Relaxed structures from a DFT study of an O vacancy holding one H in amorphous InGaZnO4 of low density (5.24 g/cm³)

They can include metastable forms and reference structures, such as a clean host or a free molecule. Learned potentials proposed many of the starting structures, and made any amorphous part.

A periodic cell (Ga24HIn24O95Zn24, charge +1), relaxed in HSE06:
168
Lattice="13.4749 0 0 0 13.4749 0 0 0 13.4749" pbc="T T T"
O 8.33 3.651 0.097
O 9.279 12.288 0.151
In 6.98 5.413 0.292
O 2.787 5.554 0.35
Zn 12.068 5.816 0.421
O 5.346 7.391 0.369
O 10.851 1.292 0.537
O 1.169 8.786 0.525
O 13.435 0.088 0.788
O 11.721 3.946 0.854
O 2.899 0.51 1.015
Zn 10.44 8.815 0.985
In 1.433 6.894 1.186
O 10.781 6.945 1.261
In 9.74 2.938 1.492
O 8.716 9.503 1.453
Zn 0.249 10.108 1.531
O 1.448 3.711 1.726
Ga 1.406 13.087 1.779
Zn 8.722 13.137 1.756
Zn 11.939 0.611 2.014
O 7.685 5.924 2.107
Zn 4.78 7.067 2.141
O 5.077 5.06 2.183
O 13.254 6.111 2.177
O 11.998 9.408 2.227
O 1.48 11.34 2.244
O 7.401 11.851 2.367
O 8.807 1.352 2.477
Zn 9.53 5.995 2.499
In 13.05 3.854 2.558
In 3.154 4.493 2.704
O 2.854 6.999 2.75
Ga 3.501 1.023 2.766
Ga 8.373 10.377 2.993
O 10.055 4.19 3.097
In 11.969 7.444 3.139
O 5.186 0.553 3.302
O 12.159 2.042 3.325
O 1.979 0.206 3.438
O 12.517 12.732 3.352
O 3.629 2.66 3.523
In 6.57 5.09 3.639
Ga 6.256 12.597 3.577
O 9.772 11.356 3.705
In 11.785 10.874 3.791
O 10.113 7.147 3.979
O 5.192 7.16 4.133
O 5.318 11.158 4.069
Zn 8.143 1.894 4.182
O 6.752 3.197 4.262
In 1.512 11.79 4.361
O 0.28 10.115 4.454
Zn 5.2 2.182 4.588
O 13.066 4.286 4.595
Ga 3.208 7.105 4.605
O 8.098 9.388 4.568
O 2.914 5.244 4.729
In 11.002 3.341 4.801
O 7.486 13.319 4.916
O 13.001 7.3 5.027
In 12.51 0.473 5.064
O 7.656 6.069 5.246
In 6.658 8.088 5.245
Zn 9.216 12.316 5.352
O 9.399 2.322 5.533
O 11.402 9.668 5.478
Ga 9.533 6.39 5.596
Ga 13.127 8.998 5.748
Ga 4.684 11.192 5.711
Ga 12.647 5.668 5.782
Ga 9.587 9.487 5.806
O 10.868 5.196 5.916
H 4.185 8.885 5.925
O 2.918 11.53 5.886
O 0.583 12.867 5.945
O 10.817 13.151 5.975
O 12.224 2.14 6.243
O 4.981 9.381 6.198
Zn 0.359 3.156 6.287
Ga 3.196 4.548 6.374
O 5.444 1.456 6.464
Ga 6.726 0.145 6.597
O 5.007 4.343 6.629
O 2.293 2.959 6.702
O 9.518 7.898 6.659
O 9.168 10.935 6.821
O 5.748 12.072 6.946
Zn 2.378 7.795 7.009
In 10.049 1.214 7.116
O 0.069 4.913 7.159
In 6.768 5.45 7.219
O 6.681 7.613 7.295
O 0.611 8.84 7.321
In 1.949 12.546 7.461
O 8.127 0.382 7.735
Ga 5.572 2.847 7.662
O 7.276 3.408 7.841
O 2.661 5.732 7.784
O 8.778 5.642 7.904
Zn 5.391 8.758 8.126
Zn 8.587 7.536 8.301
Ga 2.622 2.337 8.436
Zn 10.085 11.263 8.44
O 10.171 2.783 8.563
O 3.538 8.255 8.61
Ga 8.809 4.001 8.724
Ga 1.057 5.093 8.675
Ga 5.356 11.795 8.742
O 2.214 0.621 8.821
O 3.552 11.675 8.768
O 4.338 2.745 9.042
O 10.363 0.041 9.081
In 0.093 9.761 9.057
O 0.734 11.748 9.107
O 5.925 5.597 9.186
In 4.058 6.344 9.345
O 6.028 10.154 9.273
O 1.424 3.413 9.352
O 11.706 10.709 9.46
Zn 12.422 12.732 9.534
Ga 8.267 13.248 9.513
O 12.707 1.16 9.642
O 0.38 6.428 9.637
O 6.347 13.021 9.631
Ga 10.99 1.716 9.804
O 8.64 8.569 9.851
O 8.747 11.482 9.858
Ga 7.629 10.082 10.183
In 2.519 12.413 10.412
Zn 0.559 2.138 10.535
O 8.406 4.293 10.48
Zn 3.537 9.059 10.5
Zn 7.025 5.674 10.768
O 3.273 5.202 10.869
O 4.93 7.807 11.007
O 13.392 8.908 11.003
Zn 5.673 0.537 11.07
In 4.55 3.535 11.118
O 8.392 0.655 11.172
Ga 0.65 6.99 11.281
O 2.517 10.478 11.284
O 10.54 2.164 11.521
O 6.117 2.281 11.51
In 11.77 10.347 11.584
O 3.988 13.36 11.625
In 8.152 2.709 11.733
O 2.249 7.819 11.718
Zn 9.036 8.11 11.7
O 11.818 12.562 11.67
O 1.346 0.085 11.806
O 7.378 9.816 12.011
O 0.156 2.914 12.201
O 5.676 5.014 12.214
O 7.76 6.809 12.231
O 3.044 2.664 12.337
Ga 1.346 9.503 12.308
In 10.09 0.168 12.351
In 4.015 6.491 12.439
Zn 6.297 8.279 12.419
O 10.341 9.279 12.523
Ga 2.895 0.883 12.689
Ga 13.404 12.734 12.653
O 0.186 6.05 12.793
Zn 11.903 2.655 12.882
O 0.001 10.873 12.87
In 1.581 4.026 13.091
Zn 8.448 10.623 13.363

A periodic cell (Ga24HIn24O95Zn24, charge +1), relaxed in r2SCAN:
168
Lattice="13.4749 0 0 0 13.4749 0 0 0 13.4749" pbc="T T T"
O 8.498 3.627 0.058
O 9.376 12.236 0.227
Zn 11.852 5.851 0.309
O 11.043 1.286 0.47
O 5.972 7.264 0.465
O 2.801 5.654 0.611
O 10.077 6.56 0.604
O 11.67 3.958 0.826
Zn 10.147 8.484 0.845
O 0.014 13.215 0.805
O 1.065 9.086 0.938
O 2.937 0.331 1.029
In 1.228 7.035 1.06
O 8.465 9.385 1.292
In 9.83 2.784 1.482
O 1.286 3.753 1.612
Ga 1.489 12.814 1.764
Zn 12.122 0.599 1.942
O 11.645 9.155 1.902
Zn 8.776 12.905 1.92
O 7.534 5.779 2.122
O 12.949 6.241 2.062
Zn 9.499 5.81 2.332
Zn 6.121 7.224 2.313
O 7.12 11.804 2.354
O 8.954 1.186 2.488
In 12.926 3.961 2.541
In 2.993 4.332 2.611
O 2.015 11.293 2.608
Ga 3.325 0.899 2.824
O 4.768 5.477 2.813
O 2.383 7.661 2.836
Zn 1.593 9.441 2.796
Ga 8.184 10.331 2.801
O 9.953 4.093 3.078
In 11.592 10.831 3.096
O 12.08 2.031 3.281
In 11.877 7.599 3.277
O 9.588 11.513 3.335
O 12.517 12.629 3.324
O 1.648 0.333 3.363
O 3.657 2.584 3.398
O 4.786 0.176 3.682
In 6.63 4.71 3.692
O 9.964 7.005 3.742
Ga 6.121 12.419 3.735
O 6.625 2.737 3.792
Ga 3.708 6.827 3.761
O 5.266 7.792 3.946
Zn 8.179 1.669 4.158
O 0.303 10.016 4.341
O 7.943 9.379 4.373
O 5.426 10.918 4.545
In 1.223 11.973 4.475
Zn 5.097 1.984 4.613
O 13.002 4.353 4.605
O 2.784 5.428 4.617
O 11.148 9.463 4.626
In 10.884 3.373 4.829
In 12.25 0.53 4.96
O 7.382 13.248 4.96
O 12.902 7.377 5.136
O 7.617 5.707 5.219
Zn 9.153 12.208 5.228
Ga 9.369 6.307 5.376
In 6.1 9.006 5.401
Ga 9.49 9.35 5.457
O 9.195 2.442 5.557
Ga 12.727 9.182 5.64
Ga 12.528 5.728 5.824
O 10.75 5.216 5.888
O 10.547 13.294 5.857
Ga 4.374 11.299 5.994
O 2.689 11.924 6.011
O 0.217 12.949 6.027
O 12.097 2.196 6.224
Zn 0.254 3.197 6.277
Ga 3.149 4.656 6.251
O 4.985 4.399 6.38
O 9.571 7.82 6.397
O 5.388 1.524 6.486
O 2.213 3.038 6.619
O 4.395 9.565 6.641
O 9.23 10.76 6.584
Ga 6.635 0.167 6.658
In 9.895 1.321 7.139
In 6.632 5.683 7.141
O 6.693 7.855 7.059
O 5.604 12.179 7.089
O 13.327 4.935 7.259
O 12.22 9.6 7.278
In 1.575 12.834 7.549
Ga 5.505 2.99 7.585
O 7.981 0.532 7.805
O 7.141 3.654 7.846
O 2.682 5.558 7.795
H 1.411 9.412 7.797
Zn 2.995 9.681 7.987
O 8.566 5.848 8.053
Zn 8.646 7.75 8.06
Zn 10.204 10.732 8.227
Ga 2.628 2.475 8.393
O 10.12 3.007 8.525
Ga 1.037 5.079 8.607
Zn 5.525 8.279 8.569
Ga 8.71 4.159 8.713
O 2.333 0.731 8.843
Ga 5.398 11.609 8.847
In 13.416 9.888 8.893
O 3.567 11.407 8.914
O 4.321 2.975 9.02
O 10.267 0.327 9.087
O 5.629 6.217 9.091
O 3.646 8.364 9.207
O 6.182 9.987 9.219
O 0.741 11.877 9.246
O 1.385 3.421 9.368
O 11.644 10.951 9.519
Ga 8.357 13.252 9.496
O 12.658 1.253 9.611
In 3.501 6.331 9.589
O 8.972 8.797 9.574
O 8.908 11.507 9.584
Zn 12.117 12.857 9.604
Ga 10.97 1.949 9.778
O 1.191 6.423 9.814
O 6.436 12.768 9.79
Ga 7.787 10.178 10.06
O 8.202 4.33 10.463
In 2.516 12.363 10.486
Zn 0.622 2.029 10.554
Zn 6.846 5.765 10.55
O 12.996 8.717 10.636
Zn 3.567 9.111 11.037
Zn 5.753 0.418 11.102
O 8.38 0.596 11.224
In 4.614 3.475 11.243
O 3.296 5.144 11.314
Ga 0.535 7.277 11.273
Zn 9.212 8.127 11.377
O 6.143 2.181 11.529
O 10.484 2.298 11.516
O 4.876 7.827 11.523
In 11.771 10.296 11.516
O 3.964 13.465 11.575
In 8.173 2.695 11.687
O 11.762 12.658 11.678
O 1.318 0.255 11.77
O 7.877 6.897 11.843
O 2.776 10.683 11.792
O 7.499 9.889 11.86
O 0.182 3.053 12.107
O 1.996 8.103 12.059
O 5.903 4.959 12.238
In 10.078 0.194 12.402
Zn 6.496 8.379 12.42
O 0.074 10.917 12.441
O 10.274 9.301 12.461
Ga 13.396 12.76 12.529
O 3.126 2.7 12.563
Ga 2.895 0.903 12.74
Zn 11.944 2.742 12.802
O 0.086 6.186 12.767
Ga 1.494 9.775 12.778
In 1.639 4.225 12.909
In 4.366 6.333 12.856
Zn 8.64 10.595 13.201
In 7.619 5.569 13.471

A periodic cell (Ga24HIn24O95Zn24, charge +1), relaxed in HSE06:
168
Lattice="13.4749 0 0 0 13.4749 0 0 0 13.4749" pbc="T T T"
In 7.566 5.54 0.003
O 8.492 3.625 0.056
O 9.322 12.271 0.205
Zn 11.872 5.86 0.311
O 11.04 1.297 0.471
O 5.957 7.23 0.466
O 2.796 5.662 0.581
O 10.124 6.594 0.626
O 11.681 3.965 0.83
Zn 10.17 8.515 0.846
O 0.019 13.184 0.81
O 1.097 9.072 0.933
O 2.93 0.326 1.025
In 1.232 7.03 1.061
O 8.481 9.406 1.302
In 9.829 2.787 1.475
O 1.298 3.787 1.64
Ga 1.495 12.802 1.769
Zn 12.138 0.607 1.939
O 11.658 9.179 1.929
Zn 8.734 12.92 1.906
O 7.531 5.764 2.118
O 12.966 6.254 2.068
Zn 9.505 5.81 2.316
Zn 6.116 7.217 2.31
O 7.105 11.799 2.367
O 8.927 1.205 2.464
In 12.923 3.965 2.539
O 2.019 11.291 2.619
In 2.995 4.328 2.651
Ga 3.328 0.89 2.812
O 4.763 5.468 2.83
O 2.386 7.65 2.834
Zn 1.6 9.438 2.796
Ga 8.186 10.341 2.81
O 9.975 4.089 3.063
In 11.576 10.845 3.115
O 12.098 2.036 3.279
In 11.876 7.602 3.264
O 9.581 11.525 3.335
O 12.497 12.632 3.331
O 1.661 0.316 3.36
O 3.654 2.571 3.386
O 4.791 0.175 3.665
In 6.632 4.72 3.694
O 9.974 7.003 3.731
Ga 6.114 12.413 3.749
O 6.618 2.76 3.805
Ga 3.708 6.831 3.762
O 5.263 7.794 3.941
Zn 8.172 1.689 4.143
O 7.937 9.392 4.381
O 0.322 10.021 4.36
In 1.239 11.967 4.482
Zn 5.098 1.971 4.603
O 12.995 4.369 4.588
O 2.797 5.432 4.623
O 11.147 9.477 4.633
O 5.421 10.922 4.569
In 10.892 3.375 4.821
In 12.248 0.531 4.961
O 7.371 13.249 4.969
O 12.882 7.382 5.121
O 7.622 5.697 5.218
Zn 9.158 12.22 5.233
Ga 9.37 6.31 5.357
In 6.091 9.002 5.397
O 9.218 2.429 5.539
Ga 9.489 9.353 5.458
Ga 12.731 9.184 5.633
Ga 12.52 5.735 5.81
O 10.747 5.218 5.869
O 10.554 13.306 5.868
Ga 4.373 11.296 6.018
O 2.684 11.909 6.029
O 0.236 12.971 6.005
O 12.109 2.204 6.196
Zn 0.257 3.217 6.26
Ga 3.154 4.669 6.262
O 4.984 4.421 6.402
O 9.56 7.817 6.384
O 5.398 1.536 6.484
O 2.22 3.054 6.614
O 4.4 9.56 6.642
O 9.244 10.764 6.577
Ga 6.628 0.171 6.664
O 6.681 7.845 7.04
In 9.879 1.322 7.134
In 6.642 5.688 7.144
O 5.59 12.194 7.106
O 13.329 4.954 7.242
O 12.241 9.6 7.272
In 1.56 12.836 7.542
Ga 5.5 3.001 7.583
O 7.98 0.524 7.807
O 7.136 3.661 7.84
O 2.675 5.569 7.795
H 1.409 9.386 7.812
Zn 3.008 9.674 8.002
O 8.558 5.841 8.076
Zn 8.677 7.735 8.063
Zn 10.212 10.762 8.222
Ga 2.627 2.471 8.38
O 10.108 2.998 8.518
Ga 1.031 5.083 8.597
Zn 5.533 8.279 8.566
Ga 8.701 4.148 8.713
O 2.338 0.726 8.806
In 13.42 9.887 8.885
Ga 5.417 11.604 8.86
O 4.316 2.97 9.015
O 3.595 11.384 8.95
O 10.26 0.331 9.08
O 5.637 6.219 9.095
O 3.655 8.345 9.214
O 6.209 9.985 9.206
O 0.77 11.857 9.229
O 1.372 3.417 9.335
O 11.658 10.96 9.517
Ga 8.356 13.249 9.502
O 12.639 1.261 9.632
In 3.508 6.321 9.573
O 8.968 8.769 9.594
O 8.905 11.502 9.578
Zn 12.092 12.87 9.625
Ga 10.951 1.95 9.779
O 1.185 6.404 9.819
O 6.446 12.768 9.806
Ga 7.803 10.161 10.064
Zn 0.596 2.071 10.548
O 8.189 4.301 10.459
In 2.518 12.346 10.486
Zn 6.854 5.756 10.556
O 12.982 8.707 10.606
Zn 3.556 9.108 11.039
Zn 5.743 0.402 11.123
O 8.405 0.612 11.219
In 4.608 3.459 11.245
O 3.324 5.134 11.284
Ga 0.526 7.277 11.26
Zn 9.21 8.108 11.398
O 6.135 2.173 11.535
O 10.485 2.306 11.515
In 11.774 10.277 11.495
O 4.867 7.84 11.553
O 3.95 13.459 11.571
In 8.159 2.688 11.695
O 11.756 12.654 11.695
O 1.315 0.227 11.776
O 2.771 10.69 11.805
O 7.878 6.871 11.875
O 7.505 9.87 11.86
O 1.975 8.123 12.025
O 0.195 3.066 12.126
O 5.889 4.942 12.242
In 10.086 0.205 12.41
Zn 6.494 8.366 12.435
O 0.057 10.894 12.434
O 10.28 9.313 12.452
Ga 13.395 12.737 12.534
O 3.118 2.688 12.555
Ga 2.881 0.89 12.733
Zn 11.938 2.763 12.796
O 0.09 6.206 12.766
In 4.359 6.324 12.833
Ga 1.49 9.773 12.775
In 1.651 4.209 12.942
Zn 8.631 10.601 13.203
